Relaxed structures from a DFT study of interstitial Cu at the 90° Shockley partial in Si (Fd-3m)

They can include metastable forms and reference structures, such as a clean host or a free molecule. Learned potentials proposed many of the starting structures, and made any amorphous part.

The defect in the dipole's cell (CuSi576, net moment 1 μB), relaxed in r2SCAN:
577
Lattice="18.8433 -18.9121 -0.0004 21.0148 18.9121 -0.0003 0 0 15.3992" pbc="T T T"
Si 16.466 -12.99 0.032
Si 23.089 -12.997 0.041
Si 18.678 -12.211 0.031
Si 25.261 -12.161 0.037
Si 11.956 -9.811 0.02
Si 7.474 -6.658 0.042
Si 9.704 -5.788 0.04
Si 31.73 -2.79 0.044
Si 30.873 3.517 0.027
Si 30.793 5.889 0.021
Si 33.009 6.721 0.029
Si 28.498 9.855 0.022
Si 15.159 12.183 0.018
Si 21.754 12.203 0.026
Si 17.339 13 0.02
Si 23.97 12.989 0.037
Si 21.016 -16.157 0.086
Si 16.577 -15.348 0.064
Si 9.692 -3.373 0.063
Si 5.067 -2.754 0.096
Si 25.669 -0.595 0.106
Si 37.986 -0.393 0.14
Si 35.384 2.769 0.066
Si 8.652 2.896 0.126
Si 4.348 3.563 0.093
Si 17.246 15.352 0.056
Si 23.871 15.35 0.075
Si 19.425 16.158 0.07
Si 4.744 -0.397 0.247
Si 31.487 -0.423 0.183
Si 2.489 0.398 0.17
Si 35.746 0.417 0.169
Si 9.092 0.617 0.529
Si 27.842 -0.654 1.208
Si 11.36 0.629 1.427
Si 28.479 -2.881 1.749
Si 15.738 -0.394 1.7
Si 13.142 -3.472 1.825
Si 15.441 -2.74 1.827
Si 22.295 -0.405 1.835
Si 18 0.394 1.772
Si 18.289 2.743 1.825
Si 24.989 2.709 1.842
Si 11.78 2.911 1.785
Si 27.328 3.419 1.801
Si 20.528 3.542 1.843
Si 13.993 3.601 1.806
Si 14.054 5.941 1.843
Si 21.929 -9.872 1.923
Si 15.298 -9.834 1.923
Si 28.519 -9.795 1.869
Si 17.526 -9.058 1.917
Si 24.122 -9.079 1.918
Si 10.818 -9.022 1.948
Si 30.719 -6.761 1.852
Si 17.545 -6.696 1.882
Si 24.113 -6.749 1.889
Si 26.32 -6.028 1.878
Si 13.082 -5.852 1.877
Si 19.773 -5.914 1.881
Si 32.89 -5.929 1.926
Si 26.332 -3.723 1.864
Si 19.864 -3.556 1.852
Si 22.09 -2.761 1.857
Si 24.509 0.383 1.863
Si 27.362 5.819 1.862
Si 20.637 5.902 1.873
Si 29.613 6.63 1.939
Si 16.26 6.709 1.867
Si 22.873 6.686 1.884
Si 9.69 6.8 1.862
Si 29.613 9.034 1.948
Si 16.278 9.055 1.898
Si 22.903 9.051 1.914
Si 11.897 9.83 1.861
Si 25.135 9.834 1.923
Si 18.477 9.853 1.909
Si 18.438 12.208 1.942
Si 17.704 -16.148 2
Si 19.899 -15.36 2.004
Si 13.114 -12.998 1.963
Si 19.786 -13.007 1.963
Si 15.337 -12.202 1.954
Si 21.981 -12.219 1.962
Si 10.824 -6.619 1.954
Si 6.318 -5.891 1.972
Si 32.818 -3.581 1.964
Si 6.244 -3.519 2.009
Si 34.982 -2.765 1.982
Si 8.464 -2.651 2.023
Si 32.001 2.717 1.993
Si 5.446 2.764 2.03
Si 34.224 3.546 1.989
Si 7.574 3.658 2.038
Si 7.513 5.99 1.969
Si 25.108 12.207 1.956
Si 20.638 12.996 1.954
Si 20.534 15.353 1.991
Si 22.732 16.145 2.006
Si 1.421 -0.406 2.088
Si 34.646 -0.42 2.079
Si 39.032 0.405 2.072
Cu 29.973 -0.098 2.21
Si 5.811 0.417 2.198
Si 32.363 0.373 2.228
Si 8.09 -0.314 2.388
Si 12.374 -0.304 3.423
Si 27.827 0.32 3.472
Si 14.666 0.409 3.601
Si 29.605 -6.002 3.746
Si 29.578 -3.679 3.699
Si 12.02 -2.645 3.742
Si 19.031 -0.405 3.727
Si 15 2.753 3.724
Si 10.78 3.759 3.736
Si 18.632 -9.851 3.848
Si 25.222 -9.839 3.847
Si 14.166 -9.052 3.843
Si 20.844 -9.065 3.843
Si 27.422 -9.071 3.806
Si 27.411 -6.757 3.801
Si 14.188 -6.671 3.808
Si 20.86 -6.708 3.812
Si 16.439 -5.907 3.802
Si 23.069 -5.914 3.809
Si 23.152 -3.56 3.785
Si 16.53 -3.544 3.763
Si 18.786 -2.759 3.774
Si 25.365 -2.779 3.767
Si 25.577 -0.419 3.757
Si 21.266 0.405 3.762
Si 28.377 2.635 3.757
Si 21.609 2.75 3.769
Si 17.224 3.54 3.753
Si 23.884 3.529 3.771
Si 17.327 5.897 3.786
Si 23.981 5.893 3.805
Si 10.784 6.064 3.775
Si 26.241 6.647 3.797
Si 19.544 6.694 3.801
Si 13.001 6.75 3.772
Si 26.263 9.035 3.838
Si 12.997 9.073 3.784
Si 19.572 9.053 3.83
Si 21.789 9.841 3.843
Si 15.19 9.858 3.818
Si 15.148 12.2 3.847
Si 21.014 -16.16 3.937
Si 16.569 -15.352 3.918
Si 16.463 -12.993 3.885
Si 23.086 -13.003 3.893
Si 18.676 -12.21 3.883
Si 25.258 -12.17 3.89
Si 11.928 -9.853 3.872
Si 7.474 -6.66 3.892
Si 9.703 -5.789 3.89
Si 9.693 -3.373 3.913
Si 5.067 -2.754 3.946
Si 31.725 -2.845 3.905
Si 35.374 2.761 3.923
Si 30.72 3.371 3.883
Si 4.347 3.559 3.944
Si 30.717 5.789 3.877
Si 32.951 6.659 3.881
Si 28.496 9.853 3.872
Si 21.754 12.202 3.874
Si 17.333 13.003 3.868
Si 23.97 12.988 3.885
Si 23.872 15.349 3.924
Si 17.232 15.355 3.908
Si 19.412 16.156 3.918
Si 37.932 -0.399 3.984
Si 2.489 0.395 4.021
Si 35.667 0.399 4.015
Si 8.655 2.896 3.976
Si 4.745 -0.398 4.097
Si 31.194 -0.576 4.225
Si 9.098 0.617 4.379
Si 28.94 -0.603 5.303
Si 11.366 0.63 5.279
Si 28.594 -2.89 5.638
Si 15.725 -0.394 5.562
Si 17.979 0.397 5.645
Si 11.783 2.912 5.636
Si 28.522 -9.808 5.724
Si 30.712 -6.757 5.681
Si 17.544 -6.699 5.732
Si 24.145 -6.712 5.734
Si 13.078 -5.856 5.728
Si 19.774 -5.911 5.732
Si 26.347 -5.943 5.714
Si 19.871 -3.553 5.703
Si 26.394 -3.608 5.69
Si 13.139 -3.475 5.678
Si 22.1 -2.751 5.707
Si 15.435 -2.741 5.682
Si 22.338 -0.398 5.68
Si 24.573 0.4 5.692
Si 18.286 2.745 5.68
Si 24.956 2.737 5.71
Si 20.527 3.545 5.698
Si 27.259 3.474 5.69
Si 13.997 3.602 5.658
Si 14.056 5.942 5.692
Si 20.636 5.904 5.725
Si 27.337 5.853 5.733
Si 16.262 6.71 5.713
Si 22.872 6.687 5.735
Si 9.692 6.791 5.715
Si 16.277 9.057 5.738
Si 11.894 9.832 5.701
Si 17.704 -16.148 5.848
Si 13.095 -13.019 5.81
Si 19.791 -13.002 5.813
Si 15.321 -12.213 5.802
Si 21.987 -12.209 5.811
Si 21.941 -9.856 5.772
Si 15.291 -9.843 5.772
Si 17.521 -9.061 5.767
Si 24.136 -9.053 5.766
Si 10.812 -9.029 5.798
Si 10.822 -6.624 5.803
Si 32.895 -5.958 5.779
Si 6.317 -5.892 5.821
Si 32.823 -3.624 5.82
Si 34.965 -2.754 5.832
Si 31.953 2.672 5.831
Si 34.183 3.522 5.83
Si 7.513 5.986 5.82
Si 29.596 6.622 5.794
Si 29.609 9.027 5.797
Si 22.902 9.05 5.764
Si 18.478 9.85 5.758
Si 25.135 9.831 5.769
Si 18.436 12.205 5.788
Si 25.108 12.204 5.803
Si 20.637 12.994 5.802
Si 20.532 15.351 5.837
Si 19.9 -15.357 5.853
Si 6.245 -3.52 5.858
Si 8.464 -2.652 5.872
Si 1.409 -0.41 5.93
Si 39.012 0.401 5.906
Si 5.447 2.762 5.878
Si 7.574 3.656 5.888
Si 22.731 16.141 5.853
Si 34.579 -0.408 5.953
Si 5.816 0.416 6.045
Si 32.278 0.324 6.083
Si 8.093 -0.314 6.235
Si 12.373 -0.303 7.279
Si 27.956 0.309 7.309
Si 14.665 0.41 7.465
Si 27.42 -9.055 7.648
Si 27.416 -6.736 7.636
Si 29.63 -6.046 7.612
Si 29.633 -3.742 7.57
Si 16.537 -3.541 7.614
Si 23.18 -3.543 7.628
Si 18.795 -2.755 7.625
Si 25.398 -2.753 7.612
Si 12.019 -2.645 7.593
Si 19.058 -0.402 7.579
Si 25.694 -0.406 7.557
Si 21.306 0.404 7.613
Si 28.384 2.642 7.6
Si 15.002 2.755 7.578
Si 21.606 2.754 7.628
Si 17.228 3.542 7.61
Si 23.868 3.541 7.64
Si 10.78 3.757 7.587
Si 17.327 5.901 7.639
Si 10.785 6.061 7.628
Si 12.999 6.754 7.618
Si 12.995 9.078 7.63
Si 16.462 -12.992 7.73
Si 23.09 -12.998 7.741
Si 18.676 -12.207 7.73
Si 25.261 -12.164 7.737
Si 11.928 -9.853 7.72
Si 18.636 -9.847 7.695
Si 25.225 -9.832 7.693
Si 14.166 -9.051 7.692
Si 20.85 -9.056 7.692
Si 7.473 -6.66 7.741
Si 14.19 -6.67 7.657
Si 20.872 -6.699 7.659
Si 16.442 -5.905 7.652
Si 23.085 -5.898 7.655
Si 9.702 -5.79 7.739
Si 30.724 3.372 7.732
Si 30.719 5.79 7.727
Si 23.974 5.902 7.664
Si 19.547 6.691 7.657
Si 26.228 6.67 7.663
Si 32.951 6.66 7.73
Si 26.256 9.049 7.696
Si 19.573 9.05 7.682
Si 15.195 9.843 7.667
Si 21.792 9.835 7.696
Si 28.494 9.854 7.721
Si 15.158 12.176 7.695
Si 21.754 12.197 7.724
Si 17.334 13.002 7.714
Si 23.971 12.982 7.735
Si 17.234 15.355 7.748
Si 21.019 -16.158 7.783
Si 16.563 -15.352 7.762
Si 9.692 -3.374 7.763
Si 31.762 -2.877 7.772
Si 5.066 -2.756 7.793
Si 37.939 -0.398 7.831
Si 35.366 2.757 7.762
Si 8.654 2.895 7.826
Si 4.35 3.562 7.792
Si 23.872 15.344 7.771
Si 19.414 16.156 7.763
Si 4.747 -0.399 7.939
Si 2.494 0.396 7.856
Si 35.674 0.397 7.857
Si 31.299 -0.596 8.112
Si 9.093 0.617 8.229
Si 29.057 -0.611 9.119
Si 11.357 0.63 9.129
Si 15.746 -0.393 9.417
Si 30.729 -6.777 9.55
Si 26.428 -3.593 9.531
Si 13.141 -3.472 9.527
Si 28.64 -2.892 9.478
Si 15.439 -2.738 9.531
Si 22.41 -0.393 9.525
Si 18.013 0.395 9.504
Si 24.671 0.399 9.516
Si 18.294 2.745 9.537
Si 11.781 2.91 9.487
Si 27.282 3.484 9.535
Si 13.992 3.607 9.507
Si 14.052 5.949 9.542
Si 15.329 -12.207 9.649
Si 15.297 -9.837 9.62
Si 21.949 -9.848 9.62
Si 28.519 -9.797 9.57
Si 17.527 -9.055 9.615
Si 10.815 -9.024 9.646
Si 24.143 -9.042 9.613
Si 17.554 -6.693 9.58
Si 24.159 -6.699 9.58
Si 32.914 -5.985 9.63
Si 13.08 -5.852 9.576
Si 19.785 -5.904 9.579
Si 26.364 -5.93 9.559
Si 19.889 -3.544 9.55
Si 22.124 -2.741 9.551
Si 24.983 2.743 9.558
Si 20.537 3.538 9.565
Si 20.64 5.898 9.584
Si 27.346 5.86 9.582
Si 29.603 6.632 9.641
Si 16.26 6.712 9.566
Si 22.878 6.678 9.603
Si 9.689 6.799 9.563
Si 22.903 9.045 9.623
Si 29.612 9.035 9.646
Si 16.277 9.057 9.595
Si 11.9 9.819 9.56
Si 25.135 9.829 9.632
Si 18.477 9.851 9.607
Si 18.437 12.205 9.635
Si 17.713 -16.144 9.688
Si 19.907 -15.351 9.697
Si 13.103 -13.012 9.656
Si 19.796 -12.996 9.659
Si 21.992 -12.202 9.658
Si 10.824 -6.62 9.652
Si 6.316 -5.891 9.671
Si 32.864 -3.659 9.67
Si 6.242 -3.519 9.707
Si 34.992 -2.762 9.686
Si 8.462 -2.652 9.722
Si 39.045 0.408 9.736
Si 31.977 2.666 9.678
Si 5.446 2.763 9.727
Si 34.198 3.529 9.677
Si 7.573 3.657 9.737
Si 7.513 5.988 9.668
Si 25.107 12.203 9.659
Si 20.638 12.994 9.65
Si 20.533 15.35 9.683
Si 22.732 16.141 9.699
Si 1.43 -0.407 9.768
Si 34.641 -0.411 9.816
Si 5.809 0.416 9.893
Si 32.363 0.321 9.955
Si 8.087 -0.314 10.085
Si 12.369 -0.303 11.123
Si 28.1 0.33 11.142
Si 14.659 0.412 11.303
Si 29.648 -3.729 11.428
Si 12.018 -2.645 11.441
Si 19.111 -0.403 11.436
Si 25.81 -0.409 11.397
Si 28.435 2.667 11.437
Si 14.997 2.756 11.425
Si 10.778 3.759 11.436
Si 18.644 -9.84 11.543
Si 25.227 -9.829 11.542
Si 14.174 -9.042 11.54
Si 20.858 -9.05 11.54
Si 27.422 -9.048 11.499
Si 14.195 -6.663 11.505
Si 20.882 -6.692 11.506
Si 27.42 -6.727 11.488
Si 29.636 -6.037 11.467
Si 16.448 -5.899 11.498
Si 23.096 -5.89 11.502
Si 16.543 -3.536 11.46
Si 23.198 -3.534 11.473
Si 18.804 -2.751 11.469
Si 25.424 -2.746 11.452
Si 21.391 0.389 11.482
Si 21.639 2.743 11.49
Si 17.221 3.544 11.457
Si 23.915 3.507 11.516
Si 17.324 5.902 11.489
Si 23.993 5.879 11.528
Si 10.783 6.064 11.475
Si 26.248 6.647 11.53
Si 19.542 6.696 11.504
Si 12.998 6.753 11.474
Si 12.996 9.076 11.492
Si 19.571 9.055 11.531
Si 15.195 9.845 11.527
Si 21.788 9.842 11.546
Si 21.017 -16.157 11.632
Si 16.587 -15.34 11.607
Si 16.476 -12.981 11.576
Si 23.089 -12.997 11.59
Si 18.687 -12.199 11.578
Si 25.261 -12.162 11.586
Si 11.936 -9.84 11.568
Si 7.472 -6.657 11.59
Si 9.702 -5.787 11.588
Si 9.691 -3.372 11.612
Si 31.804 -2.912 11.611
Si 5.066 -2.754 11.644
Si 35.397 2.771 11.602
Si 30.762 3.404 11.572
Si 4.349 3.563 11.641
Si 30.737 5.813 11.571
Si 32.968 6.676 11.577
Si 26.265 9.035 11.555
Si 28.497 9.858 11.571
Si 15.162 12.18 11.563
Si 21.753 12.203 11.574
Si 17.342 12.996 11.567
Si 23.969 12.989 11.586
Si 17.247 15.346 11.604
Si 23.87 15.35 11.622
Si 19.425 16.154 11.615
Si 38.004 -0.393 11.666
Si 2.49 0.397 11.71
Si 35.775 0.419 11.677
Si 8.652 2.896 11.675
Si 4.744 -0.398 11.792
Si 31.437 -0.624 11.947
Si 9.091 0.617 12.078
Si 29.24 -0.612 12.925
Si 11.357 0.63 12.977
Si 15.736 -0.392 13.25
Si 28.642 -2.857 13.328
Si 17.997 0.397 13.325
Si 11.778 2.911 13.336
Si 28.521 -9.798 13.418
Si 30.723 -6.758 13.412
Si 17.557 -6.687 13.427
Si 24.161 -6.696 13.431
Si 19.788 -5.903 13.426
Si 26.367 -5.912 13.411
Si 13.083 -5.849 13.425
Si 26.42 -3.567 13.394
Si 13.142 -3.47 13.374
Si 19.891 -3.542 13.394
Si 15.44 -2.738 13.376
Si 22.131 -2.748 13.398
Si 22.519 -0.408 13.407
Si 24.862 0.342 13.444
Si 18.289 2.745 13.377
Si 25.052 2.704 13.444
Si 27.362 3.428 13.418
Si 20.531 3.544 13.399
Si 13.991 3.603 13.357
Si 14.053 5.943 13.394
Si 20.636 5.903 13.426
Si 16.259 6.711 13.417
Si 22.874 6.686 13.441
Si 9.69 6.798 13.411
Si 16.277 9.056 13.449
Si 11.898 9.832 13.416
Si 17.712 -16.142 13.544
Si 19.907 -15.352 13.55
Si 13.128 -12.984 13.503
Si 19.796 -12.996 13.51
Si 15.348 -12.191 13.497
Si 21.992 -12.202 13.508
Si 15.306 -9.824 13.468
Si 21.949 -9.848 13.469
Si 10.822 -9.016 13.495
Si 17.534 -9.049 13.463
Si 24.145 -9.04 13.462
Si 10.826 -6.615 13.501
Si 32.91 -5.967 13.497
Si 6.316 -5.891 13.521
Si 34.995 -2.764 13.534
Si 32.035 2.723 13.505
Si 34.244 3.562 13.518
Si 27.379 5.827 13.452
Si 7.512 5.989 13.517
Si 29.623 6.645 13.492
Si 29.617 9.044 13.493
Si 22.903 9.051 13.467
Si 25.135 9.835 13.477
Si 18.478 9.851 13.46
Si 18.44 12.205 13.491
Si 25.107 12.208 13.507
Si 20.639 12.996 13.503
Si 20.537 15.353 13.538
Si 32.85 -3.634 13.552
Si 6.242 -3.518 13.558
Si 8.462 -2.651 13.572
Si 1.429 -0.404 13.63
Si 34.776 -0.399 13.619
Si 39.043 0.41 13.606
Si 5.444 2.764 13.578
Si 7.572 3.658 13.587
Si 22.735 16.145 13.553
Si 5.808 0.416 13.745
Si 32.576 0.402 13.691
Si 8.086 -0.314 13.936
Si 12.371 -0.303 14.972
Si 14.663 0.409 15.149
Si 29.272 0.389 15.082
Si 19.074 -0.402 15.25
Si 27.424 -9.048 15.344
Si 27.418 -6.726 15.336
Si 29.627 -6.001 15.328
Si 16.453 -5.894 15.348
Si 29.608 -3.68 15.289
Si 23.111 -3.612 15.332
Si 16.544 -3.534 15.307
Si 25.317 -2.889 15.345
Si 18.803 -2.752 15.314
Si 12.02 -2.645 15.291
Si 21.331 0.399 15.27
Si 21.621 2.749 15.318
Si 28.648 2.692 15.304
Si 14.999 2.753 15.273
Si 17.222 3.542 15.303
Si 23.892 3.526 15.33
Si 10.777 3.759 15.286
Si 17.325 5.899 15.337
Si 10.783 6.064 15.325
Si 12.998 6.751 15.323
Si 12.997 9.074 15.339
Si 18.629 -9.855 15.394
Si 25.226 -9.827 15.392
Si 20.84 -9.075 15.391
Si 14.189 -9.025 15.391
Si 14.202 -6.651 15.355
Si 20.849 -6.726 15.357
Si 23.055 -5.949 15.356
Si 23.986 5.892 15.358
Si 19.543 6.695 15.352
Si 26.242 6.656 15.36
Si 26.264 9.042 15.395
Si 19.572 9.054 15.381
Si 15.194 9.847 15.379
Si 21.789 9.842 15.394
